Relaxed crystal structures

Cu3HfTa3O11 (Cc), relaxed in r2SCAN+U:
{"group": "Cc", "cell": {"a": 11.055, "b": 6.173, "c": 14.563, "beta": 120.23}, "sites": [["Hf", "4a", 0.0007, 0.0002, 0.0002], ["Cu", "4a", 0.2544, 0.7613, 0.0001], ["Cu", "4a", 0.2542, 0.2378, 0.0002], ["Cu", "4a", 0.49, 0.0009, -0.0002], ["Ta", "4a", 0.3234, 0.1729, 0.2486], ["Ta", "4a", 0.5001, 0.6292, 0.2499], ["Ta", "4a", 0.177, 0.6727, 0.251], ["O", "4a", 0.1174, 0.3836, 0.2528], ["O", "4a", 0.5004, 0.2653, 0.2504], ["O", "4a", 0.3838, 0.8834, 0.2481], ["O", "4a", 0.1795, 0.0027, 0.2661], ["O", "4a", 0.3202, 0.5028, 0.2325], ["O", "4a", 0.1885, 0.1669, 0.0938], ["O", "4a", 0.9196, 0.1117, 0.094], ["O", "4a", 0.0814, 0.7278, 0.0966], ["O", "4a", 0.8139, 0.8298, 0.9057], ["O", "4a", 0.0818, 0.8918, 0.9058], ["O", "4a", 0.9156, 0.2705, 0.9029]]}

Cu3HfTa3O11 (Cc), relaxed in r2SCAN+U:
{"group": "Cc", "cell": {"a": 10.928, "b": 6.213, "c": 14.625, "beta": 120.3}, "sites": [["Ta", "4a", 0, 0.0001, 0], ["Cu", "4a", 0.254, 0.7636, -0.0001], ["Cu", "4a", 0.2541, 0.2341, -0.0005], ["Cu", "4a", 0.4884, 0.0001, -0.0002], ["Ta", "4a", 0.3173, 0.1786, 0.2496], ["Hf", "4a", 0.4993, 0.6326, 0.2494], ["Ta", "4a", 0.1822, 0.6782, 0.2495], ["O", "4a", 0.1298, 0.3805, 0.2529], ["O", "4a", 0.4996, 0.2462, 0.2499], ["O", "4a", 0.37, 0.8798, 0.2475], ["O", "4a", 0.1881, -0.0019, 0.278], ["O", "4a", 0.3094, 0.498, 0.219], ["O", "4a", 0.1829, 0.1539, 0.0913], ["O", "4a", 0.9225, 0.1138, 0.0858], ["O", "4a", 0.0721, 0.74, 0.0931], ["O", "4a", 0.818, 0.842, 0.9076], ["O", "4a", 0.0777, 0.8929, 0.913], ["O", "4a", 0.9237, 0.2591, 0.9057]]}

Cu3Ta7O19 (P63), relaxed in r2SCAN+U:
{"group": "P6_3", "cell": {"a": 6.232, "c": 20.22}, "sites": [["Ta", "2a", 0, 0, 0], ["Cu", "6c", 0.5028, 0.0055, 0], ["Ta", "6c", 0.3057, 0.3352, 0.1566], ["Ta", "6c", 0.3057, 0.3351, 0.3433], ["O", "6c", 0.2451, 0.2761, 0.0566], ["O", "6c", 0.2441, 0.2766, 0.4432], ["O", "6c", 0.2885, 0.3636, 0.2499], ["O", "6c", 0.4197, 0.0856, 0.154], ["O", "6c", 0.4198, 0.0858, 0.3459], ["O", "2a", 0, 0, 0.1633], ["O", "2a", 0, 0, 0.3365], ["O", "2b", "1/3", "2/3", 0.1377], ["O", "2b", "1/3", "2/3", 0.3619]]}

AgCu2HfTa3O11 (C2/c), relaxed in r2SCAN+U:
{"group": "C2/c", "cell": {"a": 11.171, "b": 6.159, "c": 13.181, "beta": 105.39}, "sites": [["Ag", "4a", 0, 0, 0], ["Cu", "4b", 0, 0.5, 0], ["Cu", "4c", 0.25, 0.25, 0], ["Hf", "4d", 0.25, 0.25, 0.5], ["Ta", "4e", 0, 0.3708, 0.25], ["Ta", "8f", 0.1761, 0.0846, 0.7513], ["O", "4e", 0, 0.0132, 0.25], ["O", "8f", 0.0745, 0.3573, 0.406], ["O", "8f", 0.1123, 0.3703, 0.7467], ["O", "8f", 0.1616, 0.2472, 0.2307], ["O", "8f", 0.1718, 0.087, 0.6025], ["O", "8f", 0.2336, 0.023, 0.9037]]}

Cu2Ta4O11 (C2/c), relaxed in r2SCAN+U:
{"group": "C2/c", "cell": {"a": 10.9, "b": 6.174, "c": 14.49, "beta": 120.98}, "sites": [["Ta", "4a", 0, 0, 0], ["Cu", "4b", 0, 0.5, 0], ["Cu", "4d", 0.25, 0.25, 0.5], ["Ta", "4e", 0, 0.1254, 0.25], ["Ta", "8f", 0.3186, 0.1728, 0.2461], ["O", "4e", 0, 0.7565, 0.25], ["O", "8f", 0.1196, 0.3752, 0.2512], ["O", "8f", 0.1858, -0.0024, 0.2768], ["O", "8f", 0.1781, 0.1529, 0.0966], ["O", "8f", 0.9216, 0.101, 0.0917], ["O", "8f", 0.0784, 0.7387, 0.0936]]}

Cu2HfTa2WO11 (C2/c), relaxed in r2SCAN+U:
{"group": "C2/c", "cell": {"a": 10.579, "b": 6.441, "c": 13.007, "beta": 107.11}, "sites": [["Cu", "4a", 0, 0, 0], ["Cu", "4c", 0.25, 0.25, 0], ["Hf", "4d", 0.25, 0.25, 0.5], ["Ta", "8f", 0.1825, 0.0692, 0.7527], ["W", "4e", 0, 0.409, 0.25], ["O", "4e", 0, 0.9513, 0.25], ["O", "8f", 0.0714, 0.3374, 0.3924], ["O", "8f", 0.1256, 0.3869, 0.7494], ["O", "8f", 0.1552, 0.0959, 0.5968], ["O", "8f", 0.1584, 0.2393, 0.2319], ["O", "8f", 0.2443, 0.0227, 0.9092]]}

Cu2Ta3NbO11 (Cc), relaxed in r2SCAN+U:
{"group": "Cc", "cell": {"a": 10.631, "b": 6.322, "c": 13.01, "beta": 106.85}, "sites": [["Cu", "4a", 0, 0.0343, 0], ["Cu", "4a", 0.2412, 0.2473, -0.0049], ["Nb", "4a", 0.2337, 0.2587, 0.4952], ["Ta", "4a", -0.0081, 0.3922, 0.2359], ["Ta", "4a", 0.1802, 0.0733, 0.7501], ["Ta", "4a", 0.8125, 0.9259, 0.2461], ["O", "4a", -0.0054, 0.9668, 0.2427], ["O", "4a", 0.0794, 0.3403, 0.3922], ["O", "4a", 0.9123, 0.6667, 0.5881], ["O", "4a", 0.1251, 0.385, 0.7424], ["O", "4a", 0.8669, 0.6163, 0.2413], ["O", "4a", 0.1522, 0.2383, 0.2175], ["O", "4a", 0.8405, 0.7594, 0.77], ["O", "4a", 0.152, 0.0988, 0.5881], ["O", "4a", 0.8376, 0.8941, 0.3996], ["O", "4a", 0.2338, 0.0156, 0.9035], ["O", "4a", 0.7516, 0.9843, 0.0843]]}

Cu2Ta4O11 (P21/c), relaxed in r2SCAN+U:
{"group": "P2_1/c", "cell": {"a": 10.663, "b": 6.3, "c": 14.284, "beta": 119.69}, "sites": [["Ta", "4e", 0.7551, 0.7742, 0.0042], ["Cu", "4e", 0.7441, 0.2612, -0.0024], ["Cu", "2d", 0.5, 0, 0.5], ["Cu", "2c", 0, 0, 0.5], ["Ta", "4e", 0.0703, 0.9302, 0.2522], ["Ta", "4e", 0.7515, 0.8911, 0.2505], ["Ta", "4e", 0.5645, 0.4271, 0.2465], ["O", "4e", 0.7482, 0.4771, 0.2484], ["O", "4e", 0.877, 0.1209, 0.251], ["O", "4e", 0.3762, 0.6179, 0.2473], ["O", "4e", 0.9358, 0.7443, 0.2798], ["O", "4e", 0.4299, 0.2434, 0.2725], ["O", "4e", 0.9339, 0.9026, 0.098], ["O", "4e", 0.6789, 0.843, 0.0985], ["O", "4e", 0.829, 0.4943, 0.0905], ["O", "4e", 0.5656, 0.6019, 0.9078], ["O", "4e", 0.8275, 0.6527, 0.909], ["O", "4e", 0.6693, 0.0189, 0.9084]]}

Cu2Ta4O11 (P2/c), relaxed in r2SCAN+U:
{"group": "P2/c", "cell": {"a": 10.657, "b": 6.305, "c": 12.914, "beta": 106.08}, "sites": [["Ta", "4g", 0.2525, 0.2321, 0.0012], ["Cu", "4g", 0.2501, 0.7423, 0.9987], ["Cu", "2b", 0.5, 0.5, 0], ["Cu", "2c", 0, 0.5, 0], ["Ta", "2f", 0.5, 0.1056, 0.25], ["Ta", "2e", 0, 0.6111, 0.25], ["Ta", "4g", 0.1812, 0.0734, 0.2466], ["Ta", "4g", 0.6827, 0.5691, 0.2512], ["O", "2f", 0.5, 0.5249, 0.25], ["O", "2e", 0, 0.022, 0.25], ["O", "4g", 0.3719, 0.8803, 0.2488], ["O", "4g", 0.873, 0.3814, 0.2494], ["O", "4g", 0.344, 0.2565, 0.2791], ["O", "4g", 0.8425, 0.7559, 0.2732], ["O", "4g", 0.1621, 0.1012, 0.0962], ["O", "4g", 0.4176, 0.1597, 0.0974], ["O", "4g", 0.2601, 0.5096, 0.0922], ["O", "4g", 0.3409, 0.3994, 0.9074], ["O", "4g", 0.0796, 0.3504, 0.9073], ["O", "4g", 0.2379, 0.9838, 0.9097]]}

Cu2Ta4O11 (P212121), relaxed in r2SCAN+U:
{"group": "P2_12_12_1", "cell": {"a": 10.669, "b": 6.284, "c": 12.47}, "sites": [["Ta", "4a", 0.9153, 0.0137, 0.0044], ["Cu", "4a", 0.9383, 0.501, 0.9999], ["Cu", "4a", 0.1579, 0.7161, -0.0013], ["Ta", "4a", 0.0683, 0.181, 0.2489], ["Ta", "4a", 0.7506, 0.1423, 0.2505], ["Ta", "4a", 0.5678, 0.6793, 0.2481], ["O", "4a", 0.7496, 0.7315, 0.249], ["O", "4a", 0.8767, 0.371, 0.2496], ["O", "4a", 0.3776, 0.8702, 0.2475], ["O", "4a", 0.9159, 0.9959, 0.2805], ["O", "4a", 0.4154, 0.496, 0.2754], ["O", "4a", 0.0369, 0.1444, 0.0976], ["O", "4a", 0.7822, 0.0984, 0.0982], ["O", "4a", 0.9319, 0.7405, 0.0913], ["O", "4a", 0.5414, 0.6455, 0.0932], ["O", "4a", 0.2798, 0.6025, 0.0931], ["O", "4a", 0.4319, 0.2377, 0.0925]]}
